Relaxed surfaces of Ta28O33 (P4/mmm)

Miller indices refer to the conventional cell with roughly a = 8.3 Å, c = 12.3 Å. A slab's termination, or an adsorbate's site, needn't be the most stable one. Unless it was free, the lattice is the bulk crystal's, which may come from another functional.

A (310) slab (132 O and 112 Ta atoms), relaxed in r2SCAN with the first 91 atoms held:
244
Lattice="12.1814 0 0 0 26.2294 0 0 0 24.754" pbc="T T F"
O 0 1.968 10.732
Ta 2.144 1.962 10.716
O 4.183 1.964 10.722
O 7.999 1.964 10.722
Ta 10.037 1.962 10.716
O 0 8.526 10.731
Ta 2.144 8.509 10.736
O 4.183 8.515 10.734
O 7.999 8.515 10.734
Ta 10.037 8.509 10.736
O 0 15.082 10.732
Ta 2.17 15.083 10.736
O 4.221 15.081 10.729
O 7.961 15.081 10.729
Ta 10.012 15.083 10.736
O 0 21.64 10.731
Ta 2.17 21.644 10.73
O 4.221 21.637 10.732
O 7.961 21.637 10.732
Ta 10.012 21.644 10.73
O 2.032 -0.002 11.386
O 10.149 -0.002 11.386
Ta 0 6.557 11.387
Ta 4.142 6.557 11.387
Ta 8.039 6.557 11.387
O 2.032 13.117 11.388
O 10.149 13.117 11.388
Ta 0 19.672 11.387
Ta 4.142 19.672 11.387
Ta 8.039 19.672 11.387
O 0 4.589 12.043
Ta 2.144 4.606 12.037
O 4.183 4.6 12.039
O 7.999 4.6 12.039
Ta 10.037 4.606 12.037
O 0 11.147 12.042
O 0 17.704 12.043
Ta 2.17 17.7 12.044
O 4.221 17.707 12.042
O 7.961 17.707 12.042
Ta 10.012 17.7 12.044
O 0 24.262 12.042
Ta 2.17 24.261 12.038
O 4.221 24.263 12.045
O 7.961 24.263 12.045
Ta 10.012 24.261 12.038
Ta 2.144 11.153 12.058
O 4.183 11.151 12.052
O 7.999 11.151 12.052
Ta 10.037 11.153 12.058
Ta 0 2.623 12.698
Ta 4.212 2.623 12.698
O 6.091 2.623 12.698
Ta 7.97 2.623 12.698
O 2.032 9.179 12.701
O 10.149 9.179 12.701
Ta 0 15.738 12.698
Ta 4.191 15.738 12.698
Ta 7.99 15.738 12.698
O 2.032 22.296 12.696
O 10.149 22.296 12.696
Ta 2.144 20.323 13.339
O 4.183 20.325 13.344
O 7.999 20.325 13.344
Ta 10.037 20.323 13.339
Ta 2.144 0.64 13.359
O 4.183 0.646 13.357
O 7.999 0.646 13.357
Ta 10.037 0.64 13.359
O 0 0.657 13.354
O 0 7.213 13.355
Ta 2.17 7.215 13.359
O 4.221 7.212 13.352
O 7.961 7.212 13.352
Ta 10.012 7.215 13.359
O 0 13.771 13.354
Ta 2.17 13.775 13.353
O 4.221 13.768 13.355
O 7.961 13.768 13.355
Ta 10.012 13.775 13.353
O 0 20.328 13.355
O 2.032 5.248 14.011
O 10.149 5.248 14.011
Ta 0 11.803 14.01
Ta 4.142 11.803 14.01
Ta 8.039 11.803 14.01
O 2.032 18.358 14.009
O 10.149 18.358 14.009
Ta 0 24.918 14.01
Ta 4.142 24.918 14.01
Ta 8.039 24.918 14.01
O 6.091 18.588 6.765
O 0 2.761 7.11
O 0 15.788 7.072
O 2.014 11.696 7.46
O 10.168 11.696 7.46
O 2.059 24.817 7.494
O 10.123 24.817 7.494
Ta 0 4.701 7.698
Ta 0 17.649 7.725
O 4.046 2.664 7.809
O 8.135 2.664 7.809
Ta 4.649 17.988 7.885
Ta 7.532 17.988 7.885
O 4.379 16.103 7.951
O 7.802 16.103 7.951
O 0 9.746 8.075
Ta 2.017 9.848 8.15
Ta 10.164 9.848 8.15
O 0 22.886 8.125
Ta 2.062 3.126 8.195
Ta 10.119 3.126 8.195
Ta 2.163 16.211 8.185
Ta 10.019 16.211 8.185
O 4.068 22.892 8.212
O 8.113 22.892 8.212
Ta 2.121 22.973 8.171
Ta 10.06 22.973 8.171
Ta 4.869 4.42 8.313
Ta 7.312 4.42 8.313
O 3.935 9.854 8.283
O 8.247 9.854 8.283
O 2.06 7.817 8.744
O 10.121 7.817 8.744
O 2.072 20.92 8.732
O 10.109 20.92 8.732
Ta 0 1.505 8.777
Ta 0 14.625 8.766
Ta 4.702 1.197 9.019
Ta 7.479 1.197 9.019
Ta 4.315 14.339 8.989
Ta 7.867 14.339 8.989
Ta 2.105 12.515 9.176
Ta 10.076 12.515 9.176
O 0 12.564 9.339
Ta 2.125 25.514 9.268
Ta 10.057 25.514 9.268
O 0 25.662 9.345
O 0 5.849 9.353
Ta 2.157 5.942 9.386
O 4.243 5.898 9.444
O 7.939 5.898 9.444
Ta 10.024 5.942 9.386
O 4.234 12.442 9.364
O 7.947 12.442 9.364
O 0 18.905 9.357
Ta 2.141 19.053 9.352
Ta 10.041 19.053 9.352
O 4.258 25.552 9.365
O 7.923 25.552 9.365
O 4.301 18.958 9.473
O 7.88 18.958 9.473
Ta 0 10.526 10.042
Ta 0 23.621 10.024
Ta 4.122 23.567 10.023
Ta 8.06 23.567 10.023
O 2.211 3.918 10.074
O 9.97 3.918 10.074
Ta 4.23 10.465 10.072
Ta 7.951 10.465 10.072
O 2.229 17.036 10.063
O 9.952 17.036 10.063
O 6.091 10.479 10.197
O 0 3.335 14.642
O 0 9.814 14.629
O 0 16.433 14.637
O 4.283 16.4 14.632
O 7.898 16.4 14.632
O 0 22.92 14.613
Ta 2.129 3.265 14.732
O 4.226 3.301 14.659
O 7.956 3.301 14.659
Ta 10.052 3.265 14.732
Ta 2.131 9.8 14.688
O 4.187 9.834 14.683
O 7.994 9.834 14.683
Ta 10.05 9.8 14.688
Ta 2.151 16.37 14.704
Ta 10.03 16.37 14.704
Ta 2.111 22.923 14.693
Ta 10.071 22.923 14.693
O 4.159 22.956 14.69
O 8.022 22.956 14.69
O 6.091 21.005 15.328
O 1.995 1.31 15.366
O 10.187 1.31 15.366
Ta 0 7.911 15.434
Ta 4.12 7.907 15.402
Ta 8.061 7.907 15.402
O 1.997 14.418 15.354
O 10.185 14.418 15.354
Ta 0 21.003 15.402
Ta 4.203 21.015 15.381
Ta 7.979 21.015 15.381
Ta 2.13 5.933 15.919
Ta 10.051 5.933 15.919
O 3.988 12.429 15.855
O 8.194 12.429 15.855
Ta 2.11 18.995 15.929
Ta 10.071 18.995 15.929
O 4.005 25.533 15.872
O 8.176 25.533 15.872
O 0 25.59 15.936
O 0 5.922 16.049
Ta 2.089 12.427 16.03
Ta 10.093 12.427 16.03
O 0 12.479 15.954
Ta 2.107 25.552 16.016
Ta 10.075 25.552 16.016
O 4.231 5.954 16.075
O 7.95 5.954 16.075
O 0 19.029 16.077
O 4.187 19.043 16.103
O 7.995 19.043 16.103
Ta 4.145 17.103 16.436
Ta 8.036 17.103 16.436
Ta 0 3.945 16.543
Ta 4.134 4.02 16.455
Ta 8.048 4.02 16.455
Ta 0 17.046 16.53
O 1.991 10.54 16.667
O 10.19 10.54 16.667
O 1.978 23.67 16.677
O 10.204 23.67 16.677
Ta 1.984 2.118 17.239
Ta 10.198 2.118 17.239
Ta 2.077 8.652 17.223
Ta 10.104 8.652 17.223
Ta 1.994 15.218 17.224
Ta 10.187 15.218 17.224
Ta 2.025 21.798 17.233
Ta 10.156 21.798 17.233
O 3.979 8.46 17.293
O 8.202 8.46 17.293
O 3.891 21.491 17.281
O 8.291 21.491 17.281
O 0 8.527 17.449
O 0 21.629 17.464
O 0 2.198 17.722
O 0 15.306 17.693
O 3.663 2.777 17.877
O 8.518 2.777 17.877
O 3.679 15.868 17.864
O 8.502 15.868 17.864

A (311) slab (165 O and 140 Ta atoms), relaxed in r2SCAN with the first 114 atoms held:
305
Lattice="14.7372 0 0 -0.7322 22.1775 0 0 0 27.5103" pbc="T T F"
O 14.226 4.978 11.507
Ta 10.426 10.478 11.527
O 6.489 16.065 11.512
Ta 2.691 21.567 11.527
Ta 4.128 4.372 11.749
O 11.28 4.506 11.689
Ta 7.617 9.944 11.743
O 0.038 10.047 11.701
O 3.514 15.618 11.688
O 7.013 21.161 11.691
Ta 11.109 15.482 11.763
Ta -0.109 21.003 11.755
Ta 4.668 9.461 11.938
Ta 11.671 20.549 11.938
Ta 12.965 3.44 12.112
Ta 1.72 8.978 12.132
Ta 5.209 14.55 12.126
Ta 8.713 20.096 12.121
O 5.823 3.304 12.187
O 9.299 8.875 12.174
O 12.794 14.415 12.187
O 1.591 19.938 12.184
Ta 13.648 8.443 12.348
Ta 5.913 19.532 12.348
O 2.848 2.856 12.363
O 9.848 13.943 12.368
O 0 2.327 12.58
O 3.502 7.872 12.578
O 7.002 13.416 12.58
O 10.504 18.961 12.578
O 11.889 1.796 12.791
Ta 8.15 7.262 12.824
O 4.157 12.889 12.793
Ta 0.398 18.362 12.82
Ta 1.772 1.201 13.015
O 8.914 1.352 12.975
Ta 5.264 6.739 13.035
O 12.453 6.883 12.977
Ta 8.796 12.285 13.04
O 1.211 12.423 12.99
Ta 12.3 17.831 13.034
O 4.682 17.986 12.972
Ta 2.334 6.281 13.22
O 9.703 6.281 13.22
Ta 9.337 17.37 13.22
O 3.457 0.139 13.45
Ta 10.61 0.278 13.4
Ta 14.141 5.823 13.404
Ta 2.896 11.361 13.425
Ta 6.373 16.909 13.406
O 6.953 5.68 13.462
O 10.491 11.211 13.465
O 13.991 16.755 13.468
Ta 11.256 5.301 13.615
O 7.516 10.767 13.649
Ta 3.538 16.379 13.62
O -0.221 21.852 13.646
O 1.166 4.691 13.861
O 4.668 10.236 13.86
O 8.169 15.78 13.861
O 11.671 21.324 13.86
Ta 5.758 4.119 14.092
O 1.82 9.707 14.076
Ta 12.76 15.208 14.092
O 8.825 20.797 14.072
Ta 2.948 3.585 14.307
O 10.107 3.688 14.266
Ta 6.44 9.123 14.327
O 13.583 9.259 14.252
Ta 9.96 14.644 14.319
O 2.345 14.803 14.255
Ta 13.464 20.191 14.313
O 5.879 20.325 14.253
Ta 0 3.102 14.502
Ta 7.002 14.191 14.502
O 4.63 2.516 14.738
Ta 11.789 2.619 14.697
Ta 0.541 8.191 14.691
O 11.66 13.579 14.748
Ta 4.045 13.737 14.685
Ta 7.564 19.259 14.676
O 8.126 8.057 14.751
O 0.422 19.123 14.752
Ta 8.979 2.085 14.912
O 5.18 7.585 14.932
Ta 1.245 13.174 14.912
O 12.185 18.675 14.927
O 13.571 1.513 15.143
O 2.334 7.057 15.144
O 5.836 12.602 15.143
O 9.337 18.146 15.144
Ta 3.481 0.904 15.388
O 14.226 6.53 15.357
Ta 10.467 12.003 15.384
O 6.489 17.615 15.355
O 7.784 0.524 15.541
O 0.014 11.627 15.536
O 3.514 17.171 15.539
Ta 0.596 0.381 15.599
Ta 4.128 5.926 15.604
O 11.28 6.065 15.554
Ta 7.631 11.472 15.598
Ta 11.109 17.02 15.579
Ta 4.668 11.012 15.784
O 4.302 22.1 15.784
Ta 11.671 22.1 15.784
O 5.823 4.853 16.029
Ta 12.965 5.003 15.989
O 9.323 10.396 16.032
Ta 1.705 10.551 15.97
O 12.794 15.958 16.014
Ta 5.209 16.097 15.964
O 1.552 21.499 16.026
Ta 8.741 21.642 15.969
O 6.167 8.5 6.969
O 13.067 19.667 6.978
O 4.392 19.003 7.25
O 2.693 3.849 7.517
O 0.006 7.462 7.494
O 9.574 14.966 7.482
O 7.019 18.626 7.536
O 14.135 3.325 7.735
O 6.405 14.44 7.732
Ta 10.943 13.679 7.841
Ta 4.127 2.592 7.931
O 11.343 2.84 7.992
Ta 7.752 8.112 8.018
O 3.601 13.942 7.979
Ta -0.106 19.238 8.024
Ta 4.814 7.801 8.138
Ta 11.737 18.945 8.16
Ta 2.899 19.461 8.224
Ta 12.98 1.87 8.329
Ta 10.611 8.374 8.255
Ta 5.239 12.983 8.334
O 12.662 13.062 8.317
O 1.669 18 8.274
O 5.796 1.816 8.414
O 9.538 6.833 8.371
Ta 1.711 7.293 8.374
Ta 8.666 18.387 8.393
O 2.897 1.172 8.495
O 3.533 6.256 8.54
O 9.839 12.236 8.469
O 10.497 17.364 8.533
O 0.027 0.705 8.734
Ta 13.359 6.927 8.74
O 7.035 11.789 8.731
Ta 5.486 18.079 8.699
O 11.877 0.2 8.923
O 4.173 11.292 8.921
O 12.364 5.295 9.075
O 4.631 16.407 9.078
Ta 2.377 4.675 9.221
Ta 5.288 5.211 9.219
Ta 8.705 10.733 9.155
Ta 12.269 16.406 9.202
Ta 1.004 21.865 9.158
O 8.292 21.979 9.249
Ta 8.166 5.635 9.271
O 1.392 10.828 9.328
Ta 9.422 15.766 9.253
Ta 0.386 16.78 9.261
O 13.919 15.221 9.431
Ta 6.407 15.269 9.444
O 6.982 4.073 9.526
Ta 14.137 4.164 9.454
Ta 2.977 9.807 9.476
Ta 9.861 20.966 9.495
O 2.815 20.732 9.65
O 10.586 9.626 9.662
Ta 11.277 3.637 9.761
O 7.566 9.133 9.783
Ta 3.557 14.716 9.763
O -0.149 20.247 9.78
O 1.199 3.128 9.985
O 4.704 8.641 9.992
O 8.186 14.237 9.991
O 11.677 19.765 9.998
O 1.83 8.144 10.2
Ta 12.747 13.631 10.215
O 8.803 19.25 10.211
Ta 5.803 2.491 10.266
Ta 2.981 1.979 10.439
Ta 6.435 7.542 10.399
O 13.534 7.755 10.446
Ta 9.921 13.06 10.443
Ta 13.435 18.66 10.42
O 5.824 18.822 10.425
O 10.098 2.135 10.457
O 2.393 13.199 10.461
Ta -0.009 1.54 10.613
Ta 6.993 12.628 10.615
O -0.416 12.701 10.726
Ta 11.831 1.047 10.837
Ta 0.603 6.576 10.842
Ta 4.144 12.152 10.837
Ta 7.59 17.66 10.846
O 4.682 0.905 10.93
O 11.63 12.017 10.863
O 8.131 6.415 10.991
O 0.455 17.507 11.002
Ta 8.93 0.573 11.07
O 5.174 6.025 11.082
Ta 1.12 11.711 11.05
O 12.175 17.131 11.088
O 2.341 5.495 11.265
O 5.858 11.024 11.314
O 9.335 16.594 11.272
O 12.859 22.113 11.31
O 2.854 4.402 16.237
Ta 13.639 9.997 16.17
Ta 5.872 21.103 16.157
O 9.875 15.491 16.254
O 3.485 9.424 16.399
O 10.476 20.516 16.395
O -0.003 3.88 16.455
O 7.011 14.963 16.45
O 4.162 14.443 16.645
Ta 0.344 19.942 16.649
O 8.946 2.981 16.685
O 11.875 3.37 16.652
Ta 8.104 8.828 16.653
O 12.402 8.473 16.784
O 1.261 13.99 16.756
O 4.696 19.513 16.786
Ta 1.735 2.807 16.905
Ta 5.244 8.339 16.9
Ta 8.773 13.868 16.879
Ta 12.244 19.484 16.871
Ta 2.342 7.828 17.121
Ta 9.333 18.914 17.118
Ta 10.656 1.81 17.249
O 13.947 18.344 17.244
O 3.517 1.68 17.272
O 6.976 7.239 17.261
Ta 14.081 7.398 17.309
O 10.584 12.717 17.269
Ta 2.963 12.859 17.258
Ta 6.361 18.47 17.324
Ta 11.25 6.829 17.456
Ta 3.538 17.887 17.467
O 0.519 1.241 17.558
O 7.544 12.313 17.552
O 12.4 0.726 17.738
O 4.711 11.783 17.743
O 8.131 17.323 17.735
O 1.12 6.232 17.756
O 9.569 0.165 17.946
O 1.883 11.188 17.928
Ta 5.801 5.728 17.963
O 13.675 10.992 18.01
Ta 12.943 16.743 17.978
O 5.963 22.105 18.034
O 10.057 5.229 18.134
O 2.393 16.282 18.105
Ta 6.492 10.58 18.24
Ta 13.482 21.684 18.225
Ta -0.106 4.674 18.329
Ta 2.904 5.197 18.313
Ta 6.933 15.743 18.323
Ta 9.841 16.217 18.355
Ta 8.83 3.585 18.51
O 8.062 9.576 18.493
Ta 4.092 15.303 18.541
O -0.306 15.753 18.477
O 0.31 20.674 18.499
Ta 11.783 4.229 18.555
Ta 0.576 9.663 18.58
Ta 1.225 14.574 18.634
O 11.694 15.208 18.632
Ta 7.546 20.815 18.564
O 4.715 4.102 18.664
O 5.19 9.175 18.816
O 12.152 20.294 18.804
Ta 3.705 2.489 18.99
O 2.298 8.644 18.998
Ta 10.732 13.551 18.981
O 9.27 19.796 19.021
O 13.527 3.105 19.119
Ta 6.766 1.493 19.156
O 5.853 14.21 19.2
O 11.136 7.622 19.307
O 14.151 8.178 19.278
Ta 13.882 12.422 19.271
O 3.43 18.698 19.311
O 6.421 19.3 19.276
Ta 0.68 2.161 19.385
Ta 4.097 7.5 19.391
Ta 7.722 13.224 19.364
Ta 10.935 18.708 19.353
Ta 12.317 1.578 19.515
Ta 4.589 12.677 19.504
O 12.566 17.668 19.579
Ta 9.404 1.251 19.659
O 5.729 6.528 19.731
Ta 12.755 6.83 19.691
Ta 1.745 12.125 19.702
Ta 5.056 17.929 19.702
O 2.927 6.051 20.016
O 9.914 17.16 20.008
O 7.986 2.641 20.213
O 9.415 12.898 20.225
O 2.374 1.897 20.256
O 0.41 13.57 20.301

A (311) slab (165 O and 140 Ta atoms), relaxed in r2SCAN with the first 111 atoms held:
305
Lattice="14.7372 0 0 -0.7322 22.1775 0 0 0 27.7222" pbc="T T F"
O 8.914 2.901 11.688
O 12.414 8.444 11.691
Ta 8.796 13.832 11.749
O 1.211 13.967 11.689
Ta 12.285 19.404 11.743
O 4.706 19.507 11.701
Ta 1.772 2.765 11.763
Ta 5.292 8.286 11.755
Ta 2.334 7.832 11.938
Ta 9.337 18.921 11.938
Ta 10.61 1.833 12.126
Ta 14.114 7.379 12.121
Ta 2.896 12.9 12.112
Ta 6.388 18.438 12.132
O 3.457 1.698 12.186
O 6.992 7.221 12.184
O 10.491 12.764 12.187
O 13.967 18.335 12.174
Ta 11.314 6.815 12.348
Ta 3.579 17.904 12.348
O 0.512 1.227 12.368
O 7.516 12.317 12.363
O 12.403 0.699 12.58
O 1.168 6.244 12.578
O 4.668 11.788 12.58
O 8.17 17.332 12.578
O 9.557 0.172 12.793
Ta 5.799 5.645 12.82
O 1.82 11.256 12.791
Ta 12.818 16.723 12.824
Ta 2.963 5.114 13.034
O 10.083 5.269 12.971
Ta 6.44 10.662 13.015
O 13.583 10.812 12.975
Ta 9.933 16.2 13.035
O 2.384 16.344 12.977
Ta 13.464 21.745 13.04
O 5.879 21.884 12.99
Ta 0 4.653 13.22
O -0.366 15.742 13.22
Ta 7.002 15.742 13.22
Ta 11.774 4.193 13.406
O 8.126 9.6 13.45
Ta 0.541 9.739 13.4
Ta 4.072 15.284 13.404
Ta 7.564 20.822 13.425
O 4.655 4.038 13.468
O 11.621 15.14 13.462
O 0.422 20.672 13.465
Ta 8.939 3.662 13.62
O 5.18 9.135 13.646
Ta 1.187 14.761 13.615
O 12.185 20.228 13.649
O 13.57 3.063 13.861
O 2.334 8.608 13.86
O 5.835 14.152 13.861
O 9.337 19.696 13.86
Ta 3.424 2.491 14.092
O 14.226 8.08 14.072
Ta 10.426 13.58 14.092
O 6.489 19.167 14.076
Ta 0.624 1.927 14.319
O 7.746 2.086 14.255
Ta 4.128 7.474 14.313
O 11.28 7.608 14.253
Ta 7.617 13.046 14.307
O 0.038 13.149 14.265
Ta 11.109 18.584 14.327
O 3.514 18.72 14.252
Ta 12.403 1.474 14.502
Ta 4.668 12.563 14.502
O 2.323 0.862 14.748
Ta 9.445 1.021 14.685
Ta 12.965 6.542 14.676
O 9.299 11.977 14.738
Ta 1.72 12.08 14.697
Ta 5.209 17.652 14.691
O 5.823 6.406 14.752
O 12.794 17.517 14.751
Ta 6.645 0.457 14.912
O 2.848 5.958 14.927
Ta 13.648 11.546 14.912
O 9.848 17.046 14.932
O 0 5.429 15.144
O 3.502 10.974 15.143
O 7.002 16.518 15.144
O 10.504 22.063 15.143
O 11.889 4.898 15.355
Ta 8.15 10.364 15.388
O 4.157 15.991 15.357
Ta 0.398 21.464 15.384
O 8.914 4.454 15.539
O 12.453 9.985 15.541
O 4.682 21.088 15.536
Ta 1.772 4.304 15.579
Ta 5.264 9.842 15.599
Ta 8.796 15.387 15.604
O 1.211 15.525 15.554
Ta 12.3 20.933 15.598
Ta 2.334 9.384 15.784
O 9.703 9.384 15.784
Ta 9.337 20.472 15.784
O 3.457 3.242 16.014
Ta 10.61 3.38 15.964
O 6.953 8.782 16.026
Ta 14.141 8.926 15.969
O 10.491 14.313 16.029
Ta 2.896 14.464 15.989
O 13.991 19.857 16.032
Ta 6.373 20.012 15.97
Ta 11.256 8.403 16.179
O 10.843 17.967 6.97
O 9.677 6.23 7.282
O 12.365 5.991 7.536
O 7.374 13.298 7.518
O 4.685 16.919 7.492
O 11.816 1.723 7.695
O 4.061 12.776 7.733
Ta 8.775 12.013 7.94
Ta 1.77 0.986 7.968
O 9.006 1.233 7.985
Ta 4.938 5.959 8.014
O 1.257 12.306 7.987
Ta 12.428 17.586 8.021
Ta 9.489 17.266 8.137
Ta 2.259 6.274 8.225
O 3.439 0.286 8.314
Ta 10.644 0.273 8.33
Ta 8.205 6.621 8.31
Ta 2.88 11.337 8.326
Ta 0.547 17.863 8.278
O 7.19 5.06 8.401
Ta 13.983 5.567 8.364
O 10.457 11.266 8.416
O -0.521 16.32 8.405
Ta 6.388 16.755 8.375
O -0.237 21.755 8.413
O 7.56 10.59 8.505
O 8.209 15.715 8.529
O 1.222 4.67 8.679
Ta 10.879 5.377 8.702
O 4.686 10.157 8.745
Ta 3.3 16.389 8.736
O 11.696 21.268 8.719
O 1.801 9.655 8.912
O 8.845 20.759 8.918
Ta 3.006 3.655 9.092
O 10.014 3.702 9.101
O 2.297 14.759 9.071
Ta 13.381 20.236 9.136
Ta 6.362 9.125 9.196
O 13.638 9.292 9.223
Ta 7.055 14.132 9.222
Ta 9.962 14.679 9.223
Ta 12.837 15.103 9.268
O 6.069 20.286 9.328
Ta 11.828 2.609 9.377
Ta 0.168 3.043 9.358
Ta 5.886 3.886 9.354
Ta 4.065 13.62 9.446
Ta 0.457 8.303 9.519
O 11.649 13.537 9.517
Ta 7.651 19.267 9.471
O 4.611 2.433 9.602
O 5.264 7.478 9.7
O 8.153 7.944 9.691
O 0.502 19.121 9.67
Ta 8.943 2.006 9.764
Ta 1.209 13.106 9.768
O 12.246 18.612 9.778
O 13.58 1.566 9.997
O 2.32 7.053 10.015
O 5.866 12.589 9.982
O 9.376 18.103 9.993
Ta 3.365 0.917 10.244
O 14.189 6.537 10.167
O 6.503 17.607 10.201
Ta 10.465 11.954 10.262
Ta 0.572 0.375 10.398
O 11.213 6.106 10.437
Ta 7.633 11.416 10.435
Ta 11.11 17.011 10.396
O 3.467 17.217 10.444
O 7.796 0.469 10.469
Ta 4.124 5.962 10.483
O 0.025 11.608 10.466
Ta 4.663 11 10.61
Ta 11.655 22.108 10.608
O 4.225 22.085 10.691
Ta 1.75 10.499 10.832
Ta 5.272 16.04 10.84
Ta 8.829 21.606 10.835
Ta 12.993 4.965 10.854
O 9.341 10.361 10.931
O 1.519 21.491 10.918
O 5.836 4.764 11.038
O 12.795 15.875 10.993
Ta 5.764 21.184 11.04
O 2.889 4.377 11.052
Ta 13.595 10.044 11.075
O 9.847 15.49 11.082
O 0 3.884 11.269
O 3.517 9.406 11.324
O 7.01 14.956 11.263
O 10.534 20.488 11.31
O 11.871 3.362 11.474
O 4.15 14.445 11.486
Ta 8.085 8.848 11.558
Ta 0.333 19.962 11.566
Ta 3.543 19.445 16.128
O 0.524 2.769 16.243
O 7.517 13.865 16.233
O 12.423 2.259 16.44
O 1.146 7.798 16.39
O 8.146 18.903 16.411
O 4.654 13.344 16.457
O 9.545 1.733 16.644
O 1.814 12.813 16.632
O 6.671 1.383 16.676
Ta 5.746 7.218 16.658
O 13.596 12.435 16.68
Ta 12.79 18.278 16.654
O 10.101 6.817 16.789
O 2.309 17.911 16.782
Ta 14.167 1.146 16.874
Ta 2.896 6.722 16.896
Ta 6.381 12.29 16.912
Ta 9.906 17.796 16.892
Ta -0.016 6.216 17.103
Ta 6.997 17.301 17.112
Ta 0.56 11.258 17.24
O 1.242 0.004 17.284
Ta 8.316 0.168 17.252
O 4.604 5.637 17.275
Ta 11.786 5.759 17.329
O 8.174 11.142 17.281
O 11.637 16.705 17.267
Ta 4.002 16.885 17.28
Ta 8.991 5.219 17.446
O 5.166 10.702 17.53
Ta 1.183 16.278 17.475
O 12.205 21.784 17.549
O 13.535 4.604 17.713
O 2.311 10.17 17.734
O 9.336 21.279 17.733
O 5.782 15.716 17.754
O 14.222 9.63 17.949
O 11.362 9.379 18.04
Ta 10.462 15.19 17.962
O 3.407 20.26 17.993
O 6.423 20.793 17.961
O 7.823 3.638 18.063
Ta 3.449 4.146 18.078
Ta 4.14 8.966 18.235
O -0.021 14.684 18.193
Ta 11.116 20.071 18.222
Ta 12.31 3.054 18.33
Ta 0.563 3.588 18.323
Ta 7.578 14.683 18.281
Ta 6.511 2.213 18.4
O 5.713 7.958 18.496
Ta 13.482 13.036 18.514
Ta 1.647 13.584 18.494
Ta 4.573 14.163 18.49
O 12.694 19.065 18.467
Ta 5.279 19.163 18.546
Ta 9.54 2.588 18.564
Ta 12.972 8.078 18.59
O 5.165 0.648 18.73
O 2.342 2.473 18.687
O 9.367 13.565 18.666
O 5.073 3.299 18.809
O 2.812 7.588 18.799
O 9.844 18.651 18.806
O 11.232 1.416 18.885
Ta 1.37 0.829 19.011
O -0.063 7.072 18.995
Ta 8.337 11.959 18.994
O 6.947 18.151 18.989
Ta 11.412 10.943 19.164
O 3.421 12.582 19.231
O 4.07 17.713 19.226
O 8.87 5.948 19.326
O 11.836 6.566 19.289
O 1.172 17.024 19.316
Ta 13.074 0.539 19.387
Ta 1.669 5.934 19.393
Ta 5.281 11.541 19.366
Ta 8.767 16.972 19.391
Ta 3.442 21.484 19.398
Ta 2.218 11.013 19.51
Ta 9.286 22.119 19.585
Ta 10.494 5.166 19.71
Ta 14.06 10.718 19.665
O 10.391 15.999 19.729
Ta 6.281 21.942 19.696
O 3.287 5.013 19.807
Ta 2.858 16.294 19.779
O 0.517 4.454 20.011
O 7.59 15.529 19.991
O 12.622 12.108 20.208
O 4.234 14.989 20.198
O 0.031 0.297 20.275
O 6.982 11.382 20.251
O 7.882 21.515 20.723
